Relaxed structures: P63/mmc MoTe2(0001) on P42/mnm MgH2(110)

7 cells of MoTe2(0001) on 4 of MgH2(110), with [1-100] along [001]; the film is strained by +1.8% and −2.7% in the plane and +0.8% along its normal. The learned potential PET-MAD placed the film on the substrate, for up to three pairs of terminations. DFT then relaxed up to 6 Å on each side of the interface, with the rest of the substrate held and the rest of the film rigid, and the same atoms of each slab alone.

The interface (96 H, 48 Mg, 28 Mo and 56 Te atoms), relaxed in r2SCAN+rVV10:
228
Lattice="-5.9754 0 0 -2.9877 -12.6361 0 0 0 60.48" pbc="T T F"
H -5.964 -6.327 7.386
H -2.976 -6.327 7.386
H -5.964 -0.009 7.386
H -2.976 -0.009 7.386
Mg -7.459 -6.326 8.482
Mg -4.472 -6.326 8.482
Mg -4.472 -0.008 8.482
Mg -1.484 -0.008 8.482
H -7.466 -10.671 8.617
H -4.478 -10.671 8.617
H -7.466 -8.301 8.597
H -4.478 -8.301 8.597
H -4.478 -4.353 8.617
H -1.49 -4.353 8.617
H -4.478 -1.983 8.597
H -1.491 -1.983 8.597
Mg -5.971 -9.484 8.844
Mg -2.983 -9.484 8.844
Mg -5.971 -3.166 8.844
Mg -2.983 -3.166 8.844
H -5.975 -6.327 9.9
H -2.987 -6.327 9.9
H -5.975 -0.009 9.9
H -2.987 -0.009 9.9
H -5.974 -9.478 10.686
H -2.986 -9.478 10.686
H -5.974 -3.16 10.686
H -2.986 -3.16 10.686
Mg -5.973 -6.324 11.815
Mg -2.986 -6.324 11.815
Mg -5.973 -0.006 11.815
Mg -2.986 -0.006 11.815
H -7.468 -11.397 11.883
H -4.481 -11.397 11.883
Mg -7.469 -9.483 11.922
Mg -4.482 -9.483 11.922
H -7.469 -7.568 11.889
H -4.481 -7.568 11.889
H -4.481 -5.079 11.883
H -1.493 -5.079 11.883
Mg -4.482 -3.165 11.922
Mg -1.494 -3.165 11.922
H -4.481 -1.25 11.889
H -1.493 -1.25 11.889
H -5.975 -9.477 13.099
H -2.988 -9.477 13.099
H -5.975 -3.159 13.099
H -2.988 -3.159 13.099
H -5.975 -6.318 13.791
H -2.988 -6.318 13.791
H -2.988 0 13.791
H 0 0 13.791
H -7.469 -10.71 15.025
H -4.481 -10.71 15.025
Mg -5.975 -9.477 15.025
Mg -2.988 -9.477 15.025
H -7.469 -8.244 15.025
H -4.481 -8.244 15.025
Mg -4.481 -6.318 15.025
Mg -1.494 -6.318 15.025
H -4.481 -4.392 15.025
H -1.494 -4.392 15.025
Mg -5.975 -3.159 15.025
Mg -2.988 -3.159 15.025
H -4.481 -1.926 15.025
H -1.494 -1.926 15.025
Mg -4.481 0 15.025
Mg -1.494 0 15.025
H -5.975 -6.318 16.258
H -2.988 -6.318 16.258
H -2.988 0 16.258
H 0 0 16.258
H -5.975 -9.477 16.95
H -2.988 -9.477 16.95
H -5.975 -3.159 16.95
H -2.988 -3.159 16.95
H -7.469 -11.403 18.184
H -4.481 -11.403 18.184
Mg -7.469 -9.477 18.184
Mg -4.482 -9.477 18.184
H -7.469 -7.551 18.184
H -4.482 -7.551 18.184
Mg -5.975 -6.318 18.184
Mg -2.988 -6.318 18.184
H -4.481 -5.085 18.184
H -1.494 -5.085 18.184
Mg -4.481 -3.159 18.184
Mg -1.494 -3.159 18.184
H -4.482 -1.233 18.184
H -1.494 -1.233 18.184
Mg -2.988 0 18.184
Mg 0 0 18.184
H -5.975 -9.477 19.417
H -2.988 -9.477 19.417
H -5.975 -3.159 19.417
H -2.988 -3.159 19.417
H -5.975 -6.318 20.109
H -2.988 -6.318 20.109
H -2.988 0 20.109
H 0 0 20.109
Mg -7.47 -12.634 21.298
H -7.472 -10.719 21.325
H -4.484 -10.72 21.33
H -7.471 -8.229 21.323
H -4.484 -8.232 21.325
Mg -4.483 -6.319 21.3
Mg -1.495 -6.314 21.3
H -4.484 -4.404 21.32
H -1.497 -4.401 21.328
H -4.484 -1.913 21.322
H -1.497 -1.914 21.33
Mg -1.495 0 21.299
Mg -5.979 -9.475 21.364
Mg -2.989 -9.475 21.364
Mg -5.976 -3.158 21.364
Mg -2.993 -3.158 21.364
H -5.979 -12.632 22.553
H -2.99 -12.632 22.552
H -5.978 -6.314 22.557
H -2.991 -6.314 22.558
H -5.993 -9.475 23.27
H -2.987 -9.474 23.269
H -5.967 -3.159 23.268
H -3.016 -3.159 23.269
Mg -5.985 -12.632 24.415
Mg -2.994 -12.633 24.411
Mg -5.983 -6.312 24.42
Mg -2.997 -6.313 24.421
H -4.49 -7.511 24.549
H -1.503 -5.116 24.546
H -7.478 -11.437 24.583
H -4.49 -11.443 24.623
Mg -7.484 -9.476 24.632
Mg -4.496 -9.471 24.609
Mg -4.498 -3.152 24.643
Mg -1.51 -3.154 24.596
H -4.492 -1.187 24.624
H -1.503 -1.189 24.577
H -7.478 -7.498 24.684
H -4.491 -5.127 24.687
H -5.979 -9.475 25.73
H -3.019 -9.484 25.729
H -6.022 -3.143 25.726
H -2.98 -3.146 25.728
Te -7.527 -12.455 28.208
Te -4.537 -10.665 28.226
Te -7.527 -8.826 28.245
Te -4.537 -7.04 28.21
Te -1.549 -5.238 28.21
Te -1.548 -1.615 28.214
Te -4.54 -3.441 28.254
Mo -3.561 -12.46 30.026
Mo -6.553 -10.648 30.013
Mo -3.574 -8.848 30.015
Mo -6.545 -7.027 30.027
Mo -3.555 -5.247 30.025
Mo -6.566 -3.428 30.016
Mo -3.559 -1.621 30.015
Te -7.522 -12.454 31.816
Te -4.542 -10.653 31.817
Te -7.529 -8.843 31.812
Te -4.535 -7.044 31.824
Te -1.549 -5.231 31.826
Te -4.541 -3.431 31.809
Te -1.553 -1.624 31.821
Te -3.592 -12.458 35.31
Te -6.58 -10.652 35.31
Te -3.592 -8.847 35.31
Te -6.58 -7.042 35.31
Te -3.592 -5.237 35.31
Te -6.58 -3.432 35.31
Te -3.592 -1.627 35.31
Mo -7.556 -12.458 37.112
Mo -4.568 -10.653 37.112
Mo -7.556 -8.848 37.112
Mo -4.568 -7.043 37.112
Mo -1.58 -5.238 37.112
Mo -4.568 -3.432 37.112
Mo -1.58 -1.627 37.112
Te -3.592 -12.46 38.915
Te -6.58 -10.654 38.915
Te -3.592 -8.849 38.915
Te -6.58 -7.044 38.915
Te -3.592 -5.239 38.915
Te -6.58 -3.434 38.915
Te -3.592 -1.629 38.915
Te -7.555 -12.463 42.487
Te -4.567 -10.658 42.487
Te -7.555 -8.852 42.487
Te -4.567 -7.047 42.487
Te -1.58 -5.242 42.487
Te -4.567 -3.437 42.487
Te -1.58 -1.632 42.487
Mo -3.593 -12.462 44.289
Mo -6.58 -10.657 44.289
Mo -3.593 -8.852 44.289
Mo -6.58 -7.047 44.289
Mo -3.593 -5.242 44.289
Mo -6.58 -3.436 44.289
Mo -3.593 -1.631 44.289
Te -7.555 -12.463 46.09
Te -4.567 -10.658 46.09
Te -7.555 -8.853 46.09
Te -4.567 -7.047 46.09
Te -1.58 -5.242 46.09
Te -4.567 -3.437 46.09
Te -1.58 -1.632 46.09
Te -3.622 -12.456 49.577
Te -6.609 -10.65 49.577
Te -3.622 -8.845 49.577
Te -6.609 -7.04 49.577
Te -3.622 -5.235 49.577
Te -6.609 -3.43 49.577
Te -3.622 -1.625 49.577
Mo -7.585 -12.456 51.376
Mo -4.597 -10.651 51.376
Mo -7.585 -8.846 51.376
Mo -4.597 -7.04 51.376
Mo -1.61 -5.235 51.376
Mo -4.597 -3.43 51.376
Mo -1.61 -1.625 51.376
Te -3.619 -12.458 53.173
Te -6.607 -10.653 53.173
Te -3.619 -8.848 53.173
Te -6.607 -7.043 53.173
Te -3.619 -5.238 53.173
Te -6.607 -3.432 53.173
Te -3.619 -1.627 53.173

The slab of P42/mnm MgH2(110) alone (96 H and 48 Mg atoms), relaxed in r2SCAN+rVV10:
144
Lattice="-5.9754 0 0 -2.9877 -12.6361 0 0 0 32" pbc="T T F"
H -5.964 -6.327 6.781
H -2.976 -6.327 6.781
H -5.964 -0.009 6.781
H -2.976 -0.009 6.781
Mg -7.459 -6.326 7.877
Mg -4.472 -6.326 7.877
Mg -4.472 -0.008 7.877
Mg -1.484 -0.008 7.877
H -7.466 -10.671 8.012
H -4.478 -10.671 8.012
H -7.466 -8.301 7.992
H -4.478 -8.301 7.992
H -4.478 -4.353 8.012
H -1.49 -4.353 8.012
H -4.478 -1.983 7.992
H -1.491 -1.983 7.992
Mg -5.971 -9.484 8.239
Mg -2.983 -9.484 8.239
Mg -5.971 -3.166 8.239
Mg -2.983 -3.166 8.239
H -5.975 -6.327 9.295
H -2.987 -6.327 9.295
H -5.975 -0.009 9.295
H -2.987 -0.009 9.295
H -5.974 -9.478 10.081
H -2.986 -9.478 10.081
H -5.974 -3.16 10.081
H -2.986 -3.16 10.081
Mg -5.973 -6.324 11.21
Mg -2.986 -6.324 11.21
Mg -5.973 -0.006 11.21
Mg -2.986 -0.006 11.21
H -7.468 -11.397 11.278
H -4.481 -11.397 11.278
Mg -7.469 -9.483 11.317
Mg -4.482 -9.483 11.317
H -7.469 -7.568 11.284
H -4.481 -7.568 11.284
H -4.481 -5.079 11.278
H -1.493 -5.079 11.278
Mg -4.482 -3.165 11.317
Mg -1.494 -3.165 11.317
H -4.481 -1.25 11.284
H -1.493 -1.25 11.284
H -5.975 -9.477 12.494
H -2.988 -9.477 12.494
H -5.975 -3.159 12.494
H -2.988 -3.159 12.494
H -5.975 -6.318 13.186
H -2.988 -6.318 13.186
H -2.988 0 13.186
H 0 0 13.186
H -7.469 -10.71 14.42
H -4.481 -10.71 14.42
Mg -5.975 -9.477 14.42
Mg -2.988 -9.477 14.42
H -7.469 -8.244 14.42
H -4.481 -8.244 14.42
Mg -4.481 -6.318 14.42
Mg -1.494 -6.318 14.42
H -4.481 -4.392 14.42
H -1.494 -4.392 14.42
Mg -5.975 -3.159 14.42
Mg -2.988 -3.159 14.42
H -4.481 -1.926 14.42
H -1.494 -1.926 14.42
Mg -4.481 0 14.42
Mg -1.494 0 14.42
H -5.975 -6.318 15.653
H -2.988 -6.318 15.653
H -2.988 0 15.653
H 0 0 15.653
H -5.975 -9.477 16.345
H -2.988 -9.477 16.345
H -5.975 -3.159 16.345
H -2.988 -3.159 16.345
H -7.469 -11.403 17.579
H -4.481 -11.403 17.579
Mg -7.469 -9.477 17.579
Mg -4.482 -9.477 17.579
H -7.469 -7.551 17.579
H -4.482 -7.551 17.579
Mg -5.975 -6.318 17.579
Mg -2.988 -6.318 17.579
H -4.481 -5.085 17.579
H -1.494 -5.085 17.579
Mg -4.481 -3.159 17.579
Mg -1.494 -3.159 17.579
H -4.482 -1.233 17.579
H -1.494 -1.233 17.579
Mg -2.988 0 17.579
Mg 0 0 17.579
H -5.975 -9.477 18.812
H -2.988 -9.477 18.812
H -5.975 -3.159 18.812
H -2.988 -3.159 18.812
H -5.975 -6.318 19.504
H -2.988 -6.318 19.504
H -2.988 0 19.504
H 0 0 19.504
H -7.468 -10.723 20.713
H -4.48 -10.723 20.713
H -7.468 -8.232 20.712
H -4.48 -8.233 20.712
Mg -4.482 -6.32 20.68
Mg -1.495 -6.32 20.68
H -4.48 -4.405 20.713
H -1.493 -4.405 20.713
H -4.48 -1.915 20.714
H -1.492 -1.914 20.713
Mg -4.482 -0.002 20.68
Mg -1.495 -0.002 20.68
Mg -5.973 -9.477 20.787
Mg -2.985 -9.477 20.788
Mg -5.973 -3.159 20.788
Mg -2.985 -3.159 20.787
H -5.977 -12.632 21.915
H -2.989 -12.631 21.916
H -5.977 -6.314 21.916
H -2.989 -6.313 21.916
H -5.972 -9.47 22.705
H -2.984 -9.471 22.705
H -5.971 -3.15 22.705
H -2.984 -3.151 22.704
Mg -8.958 -12.626 23.76
Mg -5.97 -12.629 23.759
Mg -5.97 -6.313 23.76
Mg -2.982 -6.307 23.76
H -7.465 -11.441 23.998
H -4.479 -11.442 23.999
H -7.467 -7.497 23.993
H -4.476 -7.498 23.994
H -4.48 -5.124 23.998
H -1.489 -5.124 23.998
H -4.478 -1.18 23.994
H -1.489 -1.18 23.994
Mg -7.466 -9.47 24.117
Mg -4.479 -9.47 24.117
Mg -4.479 -3.152 24.118
Mg -1.49 -3.152 24.117
H -5.975 -9.473 25.219
H -2.986 -9.476 25.218
H -5.974 -3.154 25.219
H -2.987 -3.154 25.218

The strained slab of P63/mmc MoTe2(0001) alone (28 Mo and 56 Te atoms), relaxed in r2SCAN+rVV10:
84
Lattice="-5.9754 0 0 -2.9877 -12.6361 0 0 0 38.4" pbc="T T F"
Te -7.571 -12.461 6.723
Te -4.583 -10.655 6.723
Te -7.571 -8.85 6.723
Te -4.583 -7.045 6.723
Te -1.596 -5.24 6.723
Te -4.583 -3.435 6.723
Te -1.596 -1.63 6.723
Mo -3.609 -12.46 8.519
Mo -6.597 -10.655 8.519
Mo -3.609 -8.849 8.519
Mo -6.597 -7.044 8.519
Mo -3.609 -5.239 8.519
Mo -6.597 -3.434 8.519
Mo -3.609 -1.629 8.519
Te -7.57 -12.46 10.318
Te -4.583 -10.655 10.318
Te -7.57 -8.85 10.318
Te -4.583 -7.045 10.318
Te -1.595 -5.24 10.318
Te -4.583 -3.435 10.318
Te -1.595 -1.629 10.318
Te -3.643 -12.453 13.814
Te -6.631 -10.647 13.814
Te -3.643 -8.842 13.814
Te -6.631 -7.037 13.814
Te -3.643 -5.232 13.814
Te -6.631 -3.427 13.814
Te -3.643 -1.622 13.814
Mo -7.607 -12.453 15.615
Mo -4.619 -10.648 15.615
Mo -7.607 -8.843 15.615
Mo -4.619 -7.038 15.615
Mo -1.631 -5.233 15.615
Mo -4.619 -3.428 15.615
Mo -1.631 -1.622 15.615
Te -3.643 -12.455 17.419
Te -6.631 -10.649 17.419
Te -3.643 -8.844 17.419
Te -6.631 -7.039 17.419
Te -3.643 -5.234 17.419
Te -6.631 -3.429 17.419
Te -3.643 -1.624 17.419
Te -7.606 -12.458 20.991
Te -4.619 -10.653 20.991
Te -7.606 -8.848 20.991
Te -4.619 -7.042 20.991
Te -1.631 -5.237 20.991
Te -4.619 -3.432 20.991
Te -1.631 -1.627 20.991
Mo -3.643 -12.457 22.793
Mo -6.631 -10.652 22.793
Mo -3.643 -8.847 22.793
Mo -6.631 -7.042 22.793
Mo -3.643 -5.237 22.793
Mo -6.631 -3.432 22.793
Mo -3.643 -1.626 22.793
Te -7.606 -12.458 24.594
Te -4.618 -10.653 24.594
Te -7.606 -8.848 24.594
Te -4.618 -7.042 24.594
Te -1.631 -5.237 24.594
Te -4.618 -3.432 24.594
Te -1.631 -1.627 24.594
Te -3.672 -12.451 28.081
Te -6.66 -10.646 28.081
Te -3.672 -8.84 28.081
Te -6.66 -7.035 28.081
Te -3.672 -5.23 28.081
Te -6.66 -3.425 28.081
Te -3.672 -1.62 28.081
Mo -7.636 -12.451 29.88
Mo -4.648 -10.646 29.88
Mo -7.636 -8.841 29.88
Mo -4.648 -7.035 29.88
Mo -1.661 -5.23 29.88
Mo -4.648 -3.425 29.88
Mo -1.661 -1.62 29.88
Te -3.67 -12.453 31.677
Te -6.658 -10.648 31.677
Te -3.67 -8.843 31.677
Te -6.658 -7.038 31.677
Te -3.67 -5.233 31.677
Te -6.658 -3.428 31.677
Te -3.67 -1.623 31.677
